Relaxed structures: R-3m RbTbS2(10-14) on P-3m1 CaMg2As2(10-11)

4 cells of RbTbS2(10-14) on 4 of CaMg2As2(10-11), with [20-2-1] along [1-210]; the film is strained by −1.1% and −3.0% in the plane and +1.1% along its normal. The learned potential PET-MAD placed the film on the substrate, for up to three pairs of terminations. DFT then relaxed up to 6 Å on each side of the interface, with the rest of the substrate held and the rest of the film rigid, and the same atoms of each slab alone.

The interface (48 As, 24 Ca, 48 Mg, 28 Rb, 56 S and 28 Tb atoms), relaxed in r2SCAN+rVV10:
232
Lattice="-8.6709 0 0 0 -16.0619 0 0 0 53.76" pbc="T T F"
Mg -6.505 -12.252 7.407
Mg -2.169 -12.252 7.407
Mg -4.337 -4.221 7.407
Mg -0.001 -4.221 7.407
As -4.336 -10.919 7.84
As -0.001 -10.919 7.84
As -6.504 -2.888 7.84
As -2.169 -2.888 7.84
Ca -6.504 -8.727 8.206
Ca -2.168 -8.727 8.206
Ca -4.336 -0.696 8.206
Ca -0.001 -0.696 8.206
As -6.505 -14.67 8.385
As -2.17 -14.67 8.385
As -4.337 -6.639 8.385
As -0.002 -6.639 8.385
Mg -4.337 -13.411 9.202
Mg -0.001 -13.411 9.202
Mg -6.504 -5.38 9.202
Mg -2.169 -5.38 9.202
Mg -4.336 -10.521 10.459
Mg -0.001 -10.521 10.459
Mg -6.504 -2.49 10.459
Mg -2.168 -2.49 10.459
As -6.505 -9.185 11.184
As -2.169 -9.185 11.184
As -4.337 -1.154 11.184
As -0.002 -1.154 11.184
Ca -6.503 -15.045 11.467
Ca -2.168 -15.045 11.467
Ca -4.336 -7.014 11.467
Ca 0 -7.014 11.467
As -4.336 -12.902 11.781
As -0.001 -12.902 11.781
As -6.504 -4.87 11.781
As -2.168 -4.87 11.781
Mg -6.503 -11.585 12.467
Mg -2.168 -11.585 12.467
Mg -4.335 -3.554 12.467
Mg 0 -3.554 12.467
Mg -6.503 -8.733 13.79
Mg -2.168 -8.733 13.79
Mg -4.335 -0.702 13.79
Mg 0 -0.702 13.79
As -6.503 -15.456 14.514
As -2.168 -15.456 14.514
As -4.335 -7.425 14.514
As 0 -7.425 14.514
Ca -4.335 -13.297 14.788
Ca 0 -13.297 14.788
Ca -6.503 -5.266 14.788
Ca -2.168 -5.266 14.788
As -6.503 -11.138 15.062
As -2.168 -11.138 15.062
As -4.335 -3.107 15.062
As 0 -3.107 15.062
Mg -4.335 -9.83 15.786
Mg 0 -9.83 15.786
Mg -6.503 -1.799 15.786
Mg -2.168 -1.799 15.786
Mg -6.503 -15.009 17.109
Mg -2.168 -15.009 17.109
Mg -4.335 -6.978 17.109
Mg 0 -6.978 17.109
As -4.335 -13.7 17.833
As 0 -13.7 17.833
As -6.503 -5.669 17.833
As -2.168 -5.669 17.833
Ca -6.503 -11.542 18.107
Ca -2.168 -11.542 18.107
Ca -4.335 -3.511 18.107
Ca 0 -3.511 18.107
As -4.335 -9.383 18.381
As 0 -9.383 18.381
As -6.503 -1.352 18.381
As -2.168 -1.352 18.381
Mg -6.503 -8.074 19.105
Mg -2.168 -8.074 19.105
Mg -4.335 -0.043 19.105
Mg 0 -0.043 19.105
Mg -4.335 -13.254 20.428
Mg 0 -13.254 20.428
Mg -6.503 -5.223 20.428
Mg -2.168 -5.223 20.428
As -6.516 -11.929 21.123
As -2.15 -11.942 21.148
As -4.332 -3.889 21.124
As -0.005 -3.913 21.144
Ca -4.337 -9.8 21.422
Ca -0.013 -9.781 21.406
Ca -6.498 -1.746 21.438
Ca -2.152 -1.748 21.441
As -8.611 -15.667 21.706
As -4.271 -15.666 21.723
As -6.572 -7.634 21.682
As -2.221 -7.632 21.699
Mg -6.431 -14.336 22.406
Mg -2.088 -14.35 22.412
Mg -4.406 -6.295 22.379
Mg -0.082 -6.31 22.409
Mg -6.418 -11.463 23.705
Mg -2.045 -11.417 23.718
Mg -4.471 -3.408 23.707
Mg -0.064 -3.401 23.709
As -4.323 -10.172 24.425
As -6.535 -2.125 24.543
Ca -6.63 -8.017 24.607
As -2.119 -2.14 24.633
As -8.67 -10.152 24.744
Ca -2.4 -8.032 24.748
Ca -4.11 -16.059 24.834
Ca -8.463 -16.044 24.762
As -4.662 -5.829 24.916
As -6.223 -13.87 24.962
As -1.871 -13.902 24.993
As -0.253 -5.908 25.017
Mg -2.494 -4.563 25.541
Mg -4.015 -12.51 25.622
Mg -8.348 -12.579 25.662
Mg -6.845 -4.487 25.693
S -2.796 -8.169 27.564
Rb -5.559 -10.19 27.73
S -3.191 -0.202 27.744
Tb -1.301 -2.146 27.812
S -3.165 -12.117 27.941
Tb -1.123 -10.179 27.871
S -2.874 -4.289 27.942
Rb -5.542 -2.138 27.915
Tb -1.49 -14.249 27.994
Tb -0.952 -6.238 27.97
S -8.19 -0.126 28.018
S -7.838 -4.149 28.133
Rb -5.66 -14.297 28.171
S -8.121 -12.324 28.157
S -7.861 -8.242 28.243
Rb -5.285 -6.324 28.185
S -1.241 -2.197 30.625
S -1.23 -10.21 30.657
S -1.193 -6.205 30.719
S -1.298 -14.241 30.751
Rb -3.712 -8.243 30.887
Tb -8.045 -4.184 30.939
Tb -8.124 -0.188 30.913
Tb -8.107 -12.23 30.961
Tb -8.043 -8.227 30.966
Rb -3.705 -4.181 31.023
Rb -3.749 -0.203 31.001
Rb -3.746 -12.211 31.061
S -6.269 -14.246 31.24
S -6.223 -10.252 31.201
S -6.235 -2.159 31.201
S -6.198 -6.197 31.251
S -8.174 -12.225 33.735
S -8.174 -8.209 33.735
S -8.174 -4.194 33.735
S -8.174 -0.178 33.735
Tb -6.33 -14.242 33.978
Rb -1.994 -14.238 33.98
Tb -6.33 -10.226 33.978
Rb -1.994 -10.223 33.98
Tb -6.33 -6.211 33.978
Rb -1.994 -6.207 33.98
Tb -6.33 -2.195 33.978
Rb -1.994 -2.192 33.98
S -4.485 -12.238 34.226
S -4.485 -8.222 34.226
S -4.485 -4.207 34.226
S -4.485 -0.191 34.226
S -6.384 -14.232 36.761
S -6.384 -10.217 36.761
S -6.384 -6.202 36.761
S -6.384 -2.186 36.761
Tb -4.539 -12.234 37.005
Rb -0.204 -12.23 37.007
Tb -4.539 -8.219 37.005
Rb -0.204 -8.215 37.007
Tb -4.539 -4.203 37.005
Rb -0.204 -4.2 37.007
Tb -4.539 -0.188 37.005
Rb -0.204 -0.184 37.007
S -2.694 -14.245 37.252
S -2.694 -10.23 37.252
S -2.694 -6.215 37.252
S -2.694 -2.199 37.252
S -4.593 -12.225 39.787
S -4.593 -8.209 39.787
S -4.593 -4.194 39.787
S -4.593 -0.178 39.787
Rb -7.085 -14.238 40.033
Tb -2.749 -14.242 40.031
Rb -7.085 -10.223 40.033
Tb -2.749 -10.226 40.031
Rb -7.085 -6.207 40.033
Tb -2.749 -6.211 40.031
Rb -7.085 -2.192 40.033
Tb -2.749 -2.195 40.031
S -0.904 -12.238 40.278
S -0.904 -8.222 40.278
S -0.904 -4.207 40.278
S -0.904 -0.191 40.278
S -2.822 -14.241 42.817
S -2.822 -10.226 42.817
S -2.822 -6.21 42.817
S -2.822 -2.195 42.817
Rb -5.271 -12.233 43.086
Tb -1.01 -12.236 43.054
Rb -5.271 -8.217 43.086
Tb -1.01 -8.221 43.054
Rb -5.271 -4.202 43.086
Tb -1.01 -4.205 43.054
Rb -5.271 -0.186 43.086
Tb -1.01 -0.19 43.054
S -7.793 -14.241 43.188
S -7.793 -10.226 43.188
S -7.793 -6.21 43.188
S -7.793 -2.195 43.188
Tb -7.736 -14.241 45.831
S -0.958 -12.232 45.819
Tb -7.736 -10.225 45.831
S -0.958 -8.217 45.819
Tb -7.736 -6.21 45.831
S -0.958 -4.201 45.819
Tb -7.736 -2.194 45.831
S -0.958 -0.186 45.819
S -6.032 -12.231 46.303
S -6.032 -8.216 46.303
S -6.032 -4.2 46.303
S -6.032 -0.185 46.303
Rb -3.464 -14.238 46.386
Rb -3.464 -10.223 46.386
Rb -3.464 -6.207 46.386
Rb -3.464 -2.192 46.386

The strained slab of R-3m RbTbS2(10-14) alone (28 Rb, 56 S and 28 Tb atoms), relaxed in r2SCAN+rVV10:
112
Lattice="-8.6709 0 0 0 -16.0619 0 0 0 32" pbc="T T F"
Rb -5.621 -14.234 6.61
Rb -5.621 -10.219 6.615
Rb -5.62 -6.205 6.63
Rb -5.621 -2.19 6.612
S -3.059 -12.228 6.701
S -3.059 -8.212 6.702
S -3.058 -4.197 6.701
S -3.059 -0.181 6.701
Tb -1.342 -14.236 7.17
S -8.116 -12.228 7.178
Tb -1.342 -10.22 7.17
S -8.117 -8.213 7.179
Tb -1.342 -6.205 7.17
S -8.117 -4.197 7.179
Tb -1.342 -2.189 7.17
S -8.116 -0.181 7.178
S -1.295 -14.236 9.808
S -1.295 -10.221 9.809
S -1.295 -6.205 9.809
S -1.295 -2.189 9.808
Tb -8.068 -12.229 9.95
Rb -3.809 -12.229 9.935
Rb -3.81 -8.214 9.937
Rb -3.809 -4.197 9.935
Tb -8.068 -0.182 9.95
Rb -3.81 -0.184 9.936
Tb -8.069 -8.213 9.95
Tb -8.069 -4.197 9.95
S -6.254 -14.236 10.181
S -6.255 -10.221 10.181
S -6.255 -6.205 10.181
S -6.255 -2.19 10.181
S -8.181 -12.223 12.731
S -8.181 -8.208 12.731
S -8.181 -4.192 12.731
S -8.181 -0.177 12.731
Tb -6.337 -14.241 12.975
Rb -2.001 -14.237 12.977
Tb -6.337 -10.225 12.975
Rb -2.001 -10.222 12.977
Tb -6.337 -6.21 12.975
Rb -2.001 -6.206 12.977
Tb -6.337 -2.194 12.975
Rb -2.001 -2.191 12.977
S -4.492 -12.237 13.222
S -4.492 -8.221 13.222
S -4.492 -4.206 13.222
S -4.492 -0.19 13.222
S -6.391 -14.231 15.757
S -6.391 -10.216 15.757
S -6.391 -6.2 15.757
S -6.391 -2.185 15.757
Tb -4.546 -12.233 16.001
Rb -0.211 -12.229 16.003
Tb -4.546 -8.217 16.001
Rb -0.211 -8.214 16.003
Tb -4.546 -4.202 16.001
Rb -0.211 -4.198 16.003
Tb -4.546 -0.186 16.001
Rb -0.211 -0.183 16.003
S -2.701 -14.244 16.248
S -2.701 -10.229 16.248
S -2.701 -6.213 16.248
S -2.701 -2.198 16.248
S -4.6 -12.223 18.783
S -4.6 -8.208 18.783
S -4.6 -4.192 18.783
S -4.6 -0.177 18.783
Rb -7.091 -14.237 19.029
Tb -2.756 -14.241 19.027
Rb -7.091 -10.222 19.029
Tb -2.756 -10.225 19.027
Rb -7.091 -6.206 19.029
Tb -2.756 -6.21 19.027
Rb -7.091 -2.191 19.029
Tb -2.756 -2.194 19.027
S -0.911 -12.237 19.274
S -0.911 -8.221 19.274
S -0.911 -4.206 19.274
S -0.911 -0.19 19.274
S -2.829 -14.24 21.813
S -2.829 -10.224 21.813
S -2.829 -6.209 21.813
S -2.829 -2.193 21.813
Rb -5.278 -12.232 22.082
Tb -1.017 -12.235 22.051
Rb -5.278 -8.216 22.082
Tb -1.017 -8.219 22.051
Rb -5.278 -4.201 22.082
Tb -1.017 -4.204 22.051
Rb -5.278 -0.185 22.082
Tb -1.017 -0.188 22.051
S -7.8 -14.24 22.185
S -7.8 -10.225 22.185
S -7.8 -6.209 22.185
S -7.8 -2.193 22.185
Tb -7.743 -14.24 24.827
S -0.965 -12.231 24.816
Tb -7.743 -10.224 24.827
S -0.965 -8.216 24.816
Tb -7.743 -6.209 24.827
S -0.965 -4.2 24.816
Tb -7.743 -2.193 24.827
S -0.965 -0.185 24.816
S -6.039 -12.23 25.3
S -6.039 -8.214 25.3
S -6.039 -4.199 25.3
S -6.039 -0.183 25.3
Rb -3.471 -14.237 25.382
Rb -3.471 -10.221 25.382
Rb -3.471 -6.206 25.382
Rb -3.471 -2.19 25.382
